Relaxed structures: Pm-3m KMgF3(100) on P4/nmm BiOBr(001)

5 cells of KMgF3(100) on 5 of BiOBr(001), with [01-2] along [120]; the film is strained by −0.6% and −0.6% in the plane and +0.5% along its normal. The learned potential PET-MAD placed the film on the substrate, for up to three pairs of terminations. DFT then relaxed up to 6 Å on each side of the interface, with the rest of the substrate held and the rest of the film rigid, and the same atoms of each slab alone.

The interface (30 Bi, 30 Br, 75 F, 25 K, 25 Mg and 30 O atoms), relaxed in r2SCAN+rVV10:
215
Lattice="3.9257 7.8514 0 -7.8514 3.9257 0 0 0 57.6" pbc="T T F"
Br -5.892 3.93 7.289
Br -1.967 3.93 7.289
Br 1.959 3.93 7.289
Br -1.967 7.856 7.289
Br 1.959 7.856 7.289
Bi -0.006 1.962 8.882
Bi -3.932 5.888 8.882
Bi -0.006 5.888 8.882
Bi -3.932 9.814 8.882
Bi -0.006 9.814 8.882
O -0.003 0.003 10.124
O -1.966 1.964 10.123
O -3.929 3.929 10.124
O -0.003 3.929 10.124
O -5.891 5.89 10.123
O -1.966 5.89 10.123
O 1.96 5.89 10.123
O -3.928 7.854 10.124
O -0.003 7.854 10.124
O -1.966 9.815 10.123
Bi -5.891 3.929 11.369
Bi -1.965 3.929 11.369
Bi 1.96 3.929 11.369
Bi -1.966 7.854 11.369
Bi 1.96 7.854 11.369
Br -3.926 1.963 12.91
Br 0 1.963 12.91
Br -3.926 5.889 12.91
Br 0 5.889 12.91
Br -3.926 9.814 12.91
Br -5.889 3.926 15.463
Br -1.963 3.926 15.463
Br 1.963 3.926 15.463
Br -1.963 7.851 15.463
Br 1.963 7.851 15.463
Bi -3.926 1.963 17.011
Bi 0 1.963 17.011
Bi -3.926 5.889 17.011
Bi 0 5.889 17.011
Bi -3.926 9.814 17.011
O 0 0 18.26
O -1.963 1.963 18.26
O -3.926 3.926 18.26
O 0 3.926 18.26
O -5.889 5.889 18.26
O -1.963 5.889 18.26
O 1.963 5.889 18.26
O -3.926 7.851 18.26
O 0 7.851 18.26
O -1.963 9.814 18.26
Bi -5.889 3.926 19.508
Bi -1.963 3.926 19.508
Bi 1.963 3.926 19.508
Bi -1.963 7.851 19.508
Bi 1.963 7.851 19.508
Br -3.926 1.963 21.056
Br 0 1.963 21.056
Br -3.926 5.889 21.056
Br 0 5.889 21.056
Br -3.926 9.814 21.056
Br -5.889 3.926 23.609
Br -1.963 3.926 23.609
Br 1.963 3.926 23.609
Br -1.963 7.851 23.609
Br 1.963 7.851 23.609
Bi -3.925 1.968 25.158
Bi -0.005 1.964 25.159
Bi -3.921 5.887 25.158
Bi -0.001 5.884 25.158
Bi -3.927 9.814 25.159
O 0 0.002 26.4
O -1.963 1.962 26.4
O -3.927 3.925 26.4
O 0.001 3.928 26.399
O -5.888 5.888 26.4
O -1.964 5.89 26.399
O 1.96 5.888 26.4
O -3.926 7.849 26.4
O -0.001 7.851 26.4
O -1.961 9.813 26.4
Bi -5.884 3.929 27.637
Bi 1.957 3.921 27.639
Bi -1.96 7.846 27.638
Bi 1.958 7.856 27.638
Bi -1.962 3.926 27.669
Br -3.914 1.968 29.219
Br -0.006 1.978 29.22
Br -3.92 5.876 29.221
Br -0.015 5.88 29.222
Br -3.925 9.814 29.182
F 0.345 0.838 32.329
F -2.02 3.999 32.29
F 1.14 6.371 32.326
F -4.39 7.161 32.323
F -1.257 9.487 32.325
K -2.405 1.25 32.393
K 0.729 3.616 32.388
K -4.773 4.385 32.39
K -1.636 6.751 32.386
K -3.985 9.891 32.466
Mg 0.337 0.861 34.307
F -0.841 2.434 34.309
F -3.589 2.821 34.308
F -6.335 3.216 34.341
Mg -2.021 4.001 34.286
F 2.291 4.785 34.338
F -0.454 5.181 34.306
F -3.201 5.568 34.306
F -5.947 5.963 34.322
Mg 1.118 6.359 34.306
Mg -4.38 7.14 34.304
F 2.688 7.539 34.341
F -0.059 7.926 34.321
F -2.806 8.313 34.337
Mg -1.235 9.494 34.305
F 0.334 0.867 36.307
K -2.414 1.255 36.318
K 0.724 3.609 36.318
F -2.022 4.001 36.297
K -4.767 4.393 36.318
F 1.112 6.355 36.306
K -1.63 6.746 36.318
F -4.376 7.135 36.305
F -1.23 9.496 36.306
K -3.984 9.889 36.325
Mg 0.334 0.86 38.299
F -0.844 2.43 38.299
F -3.592 2.823 38.299
F -6.34 3.216 38.299
Mg -2.022 4.001 38.299
F 2.297 4.786 38.299
F -0.451 5.179 38.299
F -3.199 5.571 38.299
F -5.947 5.964 38.299
Mg 1.119 6.356 38.299
Mg -4.377 7.141 38.299
F 2.689 7.534 38.299
F -0.059 7.927 38.299
F -2.807 8.319 38.299
Mg -1.237 9.497 38.299
F 0.334 0.86 40.285
K -2.414 1.253 40.285
K 0.726 3.608 40.285
F -2.022 4.001 40.285
K -4.77 4.393 40.285
F 1.119 6.356 40.285
K -1.629 6.749 40.285
F -4.377 7.141 40.285
F -1.237 9.497 40.285
K -3.984 9.889 40.285
Mg 0.334 0.86 42.271
F -0.844 2.43 42.271
F -3.592 2.823 42.271
F -6.34 3.216 42.271
Mg -2.022 4.001 42.271
F 2.297 4.786 42.271
F -0.451 5.179 42.271
F -3.199 5.571 42.271
F -5.947 5.964 42.271
Mg 1.119 6.356 42.271
Mg -4.377 7.141 42.271
F 2.689 7.534 42.271
F -0.059 7.927 42.271
F -2.807 8.319 42.271
Mg -1.237 9.497 42.271
F 0.334 0.86 44.257
K -2.414 1.253 44.257
K 0.726 3.608 44.257
F -2.022 4.001 44.257
K -4.77 4.393 44.257
F 1.119 6.356 44.257
K -1.629 6.749 44.257
F -4.377 7.141 44.257
F -1.237 9.497 44.257
K -3.984 9.889 44.257
Mg 0.335 0.861 46.243
Mg -2.021 4.002 46.243
Mg 1.12 6.357 46.243
Mg -4.376 7.142 46.243
Mg -1.236 9.498 46.243
F -0.846 2.429 46.251
F -3.594 2.823 46.251
F -6.342 3.214 46.251
F 2.294 4.784 46.251
F -0.453 5.179 46.251
F -3.202 5.569 46.251
F -5.949 5.964 46.251
F 2.687 7.534 46.251
F -0.061 7.925 46.251
F -2.809 8.319 46.251
F 0.333 0.86 48.23
F -2.023 4.001 48.23
F 1.118 6.356 48.23
F -4.378 7.141 48.23
F -1.238 9.497 48.23
K -2.416 1.253 48.283
K 0.725 3.609 48.283
K -4.771 4.394 48.283
K -1.631 6.749 48.283
K -3.986 9.89 48.283
Mg 0.333 0.861 50.173
Mg -2.022 4.002 50.173
Mg 1.118 6.357 50.173
Mg -4.378 7.142 50.173
Mg -1.237 9.498 50.173
F -0.848 2.429 50.287
F -3.594 2.825 50.282
F -6.344 3.214 50.287
F 2.292 4.784 50.287
F -0.454 5.18 50.282
F -3.204 5.569 50.287
F -5.95 5.965 50.282
F 2.687 7.536 50.282
F -0.063 7.925 50.287
F -2.809 8.321 50.282

The strained slab of Pm-3m KMgF3(100) alone (75 F, 25 K and 25 Mg atoms), relaxed in r2SCAN+rVV10:
125
Lattice="3.9257 7.8514 0 -7.8514 3.9257 0 0 0 32" pbc="T T F"
F 0.334 0.86 7.019
F -2.022 4.001 7.018
F 1.118 6.357 7.018
F -4.377 7.14 7.018
F -1.237 9.497 7.018
K -2.414 1.254 7.087
K 0.727 3.609 7.087
K -4.769 4.394 7.086
K -1.627 6.751 7.086
K -3.983 9.891 7.087
Mg 0.334 0.86 8.998
F -0.845 2.43 9.02
F -3.592 2.823 9.02
F -6.34 3.215 9.02
Mg -2.022 4.001 8.998
F 2.296 4.786 9.02
F -0.451 5.178 9.02
F -3.199 5.571 9.021
F -5.947 5.964 9.021
Mg 1.119 6.356 8.998
Mg -4.377 7.141 8.998
F 2.689 7.534 9.021
F -0.059 7.926 9.02
F -2.807 8.319 9.02
Mg -1.237 9.497 8.998
F 0.334 0.86 11.002
K -2.413 1.253 11.011
K 0.73 3.609 11.011
F -2.021 4.001 11.002
K -4.767 4.394 11.013
F 1.119 6.356 11.002
K -1.627 6.75 11.013
F -4.377 7.142 11.002
F -1.236 9.497 11.002
K -3.983 9.889 11.012
Mg 0.335 0.861 12.995
F -0.843 2.431 12.995
F -3.591 2.824 12.995
F -6.339 3.216 12.995
Mg -2.021 4.001 12.995
F 2.297 4.786 12.995
F -0.451 5.179 12.995
F -3.199 5.572 12.995
F -5.947 5.964 12.995
Mg 1.12 6.357 12.995
Mg -4.376 7.142 12.995
F 2.69 7.534 12.995
F -0.058 7.927 12.995
F -2.806 8.32 12.995
Mg -1.236 9.497 12.995
F 0.335 0.861 14.981
K -2.413 1.253 14.981
K 0.727 3.609 14.981
F -2.021 4.001 14.981
K -4.769 4.394 14.981
F 1.12 6.357 14.981
K -1.628 6.749 14.981
F -4.376 7.142 14.981
F -1.236 9.497 14.981
K -3.984 9.89 14.981
Mg 0.335 0.861 16.967
F -0.843 2.431 16.967
F -3.591 2.824 16.967
F -6.339 3.216 16.967
Mg -2.021 4.001 16.967
F 2.297 4.786 16.967
F -0.451 5.179 16.967
F -3.199 5.572 16.967
F -5.947 5.964 16.967
Mg 1.12 6.357 16.967
Mg -4.376 7.142 16.967
F 2.69 7.534 16.967
F -0.058 7.927 16.967
F -2.806 8.32 16.967
Mg -1.236 9.497 16.967
F 0.335 0.861 18.953
K -2.413 1.253 18.953
K 0.727 3.609 18.953
F -2.021 4.001 18.953
K -4.769 4.394 18.953
F 1.12 6.357 18.953
K -1.628 6.749 18.953
F -4.376 7.142 18.953
F -1.236 9.497 18.953
K -3.984 9.89 18.953
Mg 0.335 0.862 20.939
F -0.846 2.429 20.947
F -3.593 2.824 20.947
F -6.341 3.214 20.947
Mg -2.02 4.002 20.939
F 2.295 4.785 20.947
F -0.453 5.179 20.947
F -3.201 5.57 20.947
F -5.949 5.964 20.947
Mg 1.12 6.358 20.939
Mg -4.376 7.143 20.939
F 2.688 7.535 20.947
F -0.06 7.925 20.947
F -2.808 8.32 20.947
Mg -1.235 9.498 20.939
F 0.333 0.861 22.926
F -2.022 4.001 22.926
F 1.119 6.357 22.926
F -4.378 7.142 22.926
F -1.237 9.497 22.926
K -2.415 1.254 22.979
K 0.726 3.609 22.979
K -4.771 4.394 22.979
K -1.63 6.75 22.979
K -3.985 9.891 22.979
Mg 0.334 0.862 24.869
Mg -2.022 4.002 24.869
Mg 1.119 6.358 24.869
Mg -4.377 7.143 24.869
Mg -1.237 9.498 24.869
F -0.847 2.429 24.983
F -3.594 2.825 24.978
F -6.343 3.214 24.983
F 2.293 4.785 24.983
F -0.453 5.181 24.978
F -3.203 5.57 24.983
F -5.949 5.966 24.978
F 2.687 7.536 24.978
F -0.062 7.925 24.983
F -2.809 8.321 24.978

The interface (30 Bi, 30 Br, 75 F, 25 K, 25 Mg and 30 O atoms), relaxed in r2SCAN+rVV10:
215
Lattice="3.9257 7.8514 0 -7.8514 3.9257 0 0 0 56" pbc="T T F"
Br -5.892 3.93 6.625
Br -1.967 3.93 6.625
Br 1.959 3.93 6.625
Br -1.967 7.856 6.625
Br 1.959 7.856 6.625
Bi -0.006 1.962 8.219
Bi -3.932 5.888 8.219
Bi -0.006 5.888 8.219
Bi -3.932 9.814 8.219
Bi -0.006 9.814 8.219
O -0.003 0.003 9.46
O -1.966 1.964 9.46
O -3.929 3.929 9.46
O -0.003 3.929 9.46
O -5.891 5.89 9.46
O -1.966 5.89 9.46
O 1.96 5.89 9.46
O -3.928 7.854 9.46
O -0.003 7.854 9.46
O -1.966 9.815 9.46
Bi -5.891 3.929 10.706
Bi -1.965 3.929 10.706
Bi 1.96 3.929 10.706
Bi -1.966 7.854 10.706
Bi 1.96 7.854 10.706
Br -3.926 1.963 12.246
Br 0 1.963 12.246
Br -3.926 5.889 12.246
Br 0 5.889 12.246
Br -3.926 9.814 12.246
Br -5.889 3.926 14.799
Br -1.963 3.926 14.799
Br 1.963 3.926 14.799
Br -1.963 7.851 14.799
Br 1.963 7.851 14.799
Bi -3.926 1.963 16.347
Bi 0 1.963 16.347
Bi -3.926 5.889 16.347
Bi 0 5.889 16.347
Bi -3.926 9.814 16.347
O 0 0 17.596
O -1.963 1.963 17.596
O -3.926 3.926 17.596
O 0 3.926 17.596
O -5.889 5.889 17.596
O -1.963 5.889 17.596
O 1.963 5.889 17.596
O -3.926 7.851 17.596
O 0 7.851 17.596
O -1.963 9.814 17.596
Bi -5.889 3.926 18.844
Bi -1.963 3.926 18.844
Bi 1.963 3.926 18.844
Bi -1.963 7.851 18.844
Bi 1.963 7.851 18.844
Br -3.926 1.963 20.392
Br 0 1.963 20.392
Br -3.926 5.889 20.392
Br 0 5.889 20.392
Br -3.926 9.814 20.392
Br -5.889 3.926 22.945
Br -1.963 3.926 22.945
Br 1.963 3.926 22.945
Br -1.963 7.851 22.945
Br 1.963 7.851 22.945
Bi 0.001 1.968 24.49
Bi -3.924 5.886 24.483
Bi 0.003 5.883 24.491
Bi -3.919 9.814 24.49
Bi -0.004 9.813 24.491
O -1.96 1.955 25.733
O -3.923 3.927 25.725
O 0.003 3.925 25.728
O -5.885 5.889 25.725
O -1.963 5.887 25.725
O 1.963 5.893 25.735
O -3.923 7.849 25.725
O 3.922 7.849 25.733
O 0.008 7.852 25.736
O -1.961 9.812 25.729
Bi 1.968 7.854 26.942
Bi -5.872 3.928 26.982
Bi -1.966 3.939 26.984
Bi -5.883 7.834 26.98
Bi -1.979 7.843 26.978
Br -3.935 2.006 28.534
Br 0.037 1.975 28.529
Br -3.918 5.887 28.524
Br -0.039 5.86 28.536
Br -3.899 9.78 28.529
F -2.549 4.218 31.347
F 0.193 3.829 31.438
F -5.312 4.605 31.368
F -2.163 6.981 31.368
F -4.924 7.37 31.387
F -1.778 9.716 31.443
F -0.199 1.06 31.528
F -2.928 1.468 31.502
Mg -4.121 3.037 31.515
Mg -0.981 5.408 31.519
Mg -6.487 6.178 31.536
F 0.592 6.593 31.527
Mg -3.351 8.543 31.544
Mg 2.157 7.754 31.634
F -4.535 10.112 31.558
K -1.376 2.662 33.446
K -3.733 5.788 33.416
K -0.601 8.151 33.448
F -4.121 3.072 33.474
K -6.862 3.431 33.455
K 1.755 4.998 33.456
F -1.021 5.397 33.476
F -6.452 6.184 33.486
F 2.15 7.765 33.549
F -3.335 8.501 33.491
F -0.196 1.083 35.48
F -2.952 1.477 35.48
Mg -4.125 3.046 35.481
F 0.191 3.828 35.459
F -2.556 4.221 35.472
F -5.302 4.613 35.472
Mg -0.989 5.399 35.481
Mg -6.478 6.183 35.485
F 0.581 6.572 35.476
F -2.163 6.967 35.477
F -4.911 7.36 35.477
Mg 2.155 7.755 35.504
Mg -3.34 8.534 35.486
F -1.77 9.717 35.459
F -4.515 10.106 35.477
K -1.378 2.65 37.473
F -4.126 3.043 37.473
K 1.763 5.006 37.473
F -0.985 5.398 37.473
K -3.733 5.791 37.473
F -6.481 6.183 37.473
F 2.155 7.754 37.473
K -0.593 8.146 37.473
F -3.341 8.539 37.473
K -2.948 11.287 37.473
F -0.2 1.08 39.459
Mg -4.126 3.043 39.459
F 0.193 3.828 39.459
F -2.555 4.22 39.459
F -5.303 4.613 39.459
Mg -0.985 5.398 39.459
Mg -6.481 6.183 39.459
F 0.585 6.576 39.459
F -2.163 6.968 39.459
F -4.911 7.361 39.459
Mg 2.155 7.754 39.459
Mg -3.341 8.539 39.459
F 0.978 9.324 39.459
F -1.77 9.716 39.459
F -4.518 10.109 39.459
K -1.378 2.65 41.445
F -4.126 3.043 41.445
K 1.763 5.006 41.445
F -0.985 5.398 41.445
K -3.733 5.791 41.445
F -6.481 6.183 41.445
F 2.155 7.754 41.445
K -0.593 8.146 41.445
F -3.341 8.539 41.445
K -2.948 11.287 41.445
F -0.2 1.08 43.431
Mg -4.126 3.043 43.431
F 0.193 3.828 43.431
F -2.555 4.22 43.431
F -5.303 4.613 43.431
Mg -0.985 5.398 43.431
Mg -6.481 6.183 43.431
F 0.585 6.576 43.431
F -2.163 6.968 43.431
F -4.911 7.361 43.431
Mg 2.155 7.754 43.431
Mg -3.341 8.539 43.431
F 0.978 9.324 43.431
F -1.77 9.716 43.431
F -4.518 10.109 43.431
K -1.38 2.648 45.413
F -4.127 3.044 45.423
K 1.761 5.004 45.413
F -0.987 5.399 45.423
K -3.735 5.789 45.413
F -6.482 6.184 45.423
F 2.154 7.754 45.423
K -0.595 8.144 45.413
F -3.342 8.54 45.423
K -2.95 11.285 45.413
F -0.201 1.079 47.406
Mg -4.128 3.043 47.422
F 0.192 3.829 47.408
F -2.557 4.22 47.406
F -5.304 4.614 47.408
Mg -0.987 5.398 47.422
Mg -6.483 6.183 47.422
F 0.584 6.575 47.406
F -2.163 6.969 47.408
F -4.912 7.361 47.406
Mg 2.153 7.754 47.422
Mg -3.343 8.539 47.422
F 0.977 9.325 47.408
F -1.771 9.716 47.406
F -4.519 10.11 47.408
K -1.377 2.651 49.34
K -6.873 3.437 49.34
K 1.763 5.007 49.34
K -3.733 5.792 49.34
K -0.592 8.147 49.34
F -4.128 3.044 49.409
F -0.988 5.4 49.409
F -6.484 6.185 49.409
F 2.153 7.755 49.409
F -3.343 8.54 49.409

The strained slab of Pm-3m KMgF3(100) alone (75 F, 25 K and 25 Mg atoms), relaxed in r2SCAN+rVV10:
125
Lattice="3.9257 7.8514 0 -7.8514 3.9257 0 0 0 32" pbc="T T F"
F -0.196 1.079 7.017
F 0.196 3.825 7.019
F -2.55 4.218 7.021
F -5.3 4.61 7.018
F 0.59 6.574 7.018
F -2.158 6.967 7.017
F -4.908 7.361 7.02
F 0.98 9.32 7.013
F -1.765 9.714 7.021
F -4.514 10.106 7.014
Mg -4.12 3.041 7.134
Mg -0.98 5.397 7.135
Mg -6.476 6.182 7.133
Mg 2.161 7.752 7.13
Mg -3.335 8.537 7.133
K -1.37 2.649 9.02
K -6.868 3.436 9.014
K 1.769 5.006 9.016
K -3.728 5.791 9.021
K -0.586 8.146 9.021
F -4.12 3.04 9.078
F -0.981 5.397 9.078
F -6.477 6.181 9.076
F 2.16 7.752 9.074
F -3.337 8.536 9.076
F -0.195 1.078 11.055
Mg -4.12 3.04 11.066
F 0.197 3.824 11.057
F -2.55 4.218 11.058
F -5.299 4.61 11.056
Mg -0.979 5.396 11.067
Mg -6.475 6.181 11.066
F 0.591 6.572 11.056
F -2.158 6.966 11.057
F -4.905 7.358 11.056
Mg 2.162 7.751 11.064
Mg -3.334 8.536 11.066
F 0.982 9.32 11.055
F -1.765 9.714 11.057
F -4.513 10.106 11.055
K -1.372 2.648 13.051
F -4.12 3.04 13.051
K 1.769 5.003 13.051
F -0.979 5.396 13.051
K -3.727 5.788 13.051
F -6.475 6.181 13.051
F 2.161 7.751 13.051
K -0.587 8.144 13.051
F -3.335 8.536 13.051
K -2.942 11.284 13.051
F -0.194 1.077 15.037
Mg -4.12 3.04 15.037
F 0.198 3.825 15.037
F -2.55 4.218 15.037
F -5.298 4.611 15.037
Mg -0.979 5.396 15.037
Mg -6.475 6.181 15.037
F 0.591 6.573 15.037
F -2.157 6.966 15.037
F -4.905 7.359 15.037
Mg 2.161 7.751 15.037
Mg -3.335 8.536 15.037
F 0.984 9.321 15.037
F -1.764 9.714 15.037
F -4.512 10.107 15.037
K -1.372 2.648 17.023
F -4.12 3.04 17.023
K 1.769 5.003 17.023
F -0.979 5.396 17.023
K -3.727 5.788 17.023
F -6.475 6.181 17.023
F 2.161 7.751 17.023
K -0.587 8.144 17.023
F -3.335 8.536 17.023
K -2.942 11.284 17.023
F -0.194 1.077 19.009
Mg -4.12 3.04 19.009
F 0.198 3.825 19.009
F -2.55 4.218 19.009
F -5.298 4.611 19.009
Mg -0.979 5.396 19.009
Mg -6.475 6.181 19.009
F 0.591 6.573 19.009
F -2.157 6.966 19.009
F -4.905 7.359 19.009
Mg 2.161 7.751 19.009
Mg -3.335 8.536 19.009
F 0.984 9.321 19.009
F -1.764 9.714 19.009
F -4.512 10.107 19.009
K -1.374 2.646 20.991
F -4.121 3.041 21.001
K 1.767 5.001 20.991
F -0.981 5.397 21.001
K -3.729 5.786 20.991
F -6.477 6.182 21.001
F 2.16 7.752 21.001
K -0.589 8.142 20.991
F -3.336 8.537 21.001
K -2.944 11.282 20.991
F -0.195 1.077 22.984
F -2.943 1.471 22.986
Mg -4.122 3.04 23
F 0.198 3.826 22.986
F -2.551 4.217 22.984
F -5.298 4.611 22.986
Mg -0.981 5.396 23
Mg -6.477 6.181 23
F 0.59 6.573 22.984
F -2.157 6.967 22.986
F -4.906 7.358 22.984
Mg 2.159 7.751 23
Mg -3.337 8.536 23
F -1.766 9.713 22.984
F -4.513 10.107 22.986
K -1.371 2.649 24.918
K -6.867 3.434 24.918
K 1.769 5.004 24.918
K -3.727 5.79 24.918
K -0.586 8.145 24.918
F -4.123 3.042 24.987
F -0.982 5.397 24.987
F -6.478 6.182 24.987
F 2.159 7.753 24.987
F -3.337 8.538 24.987
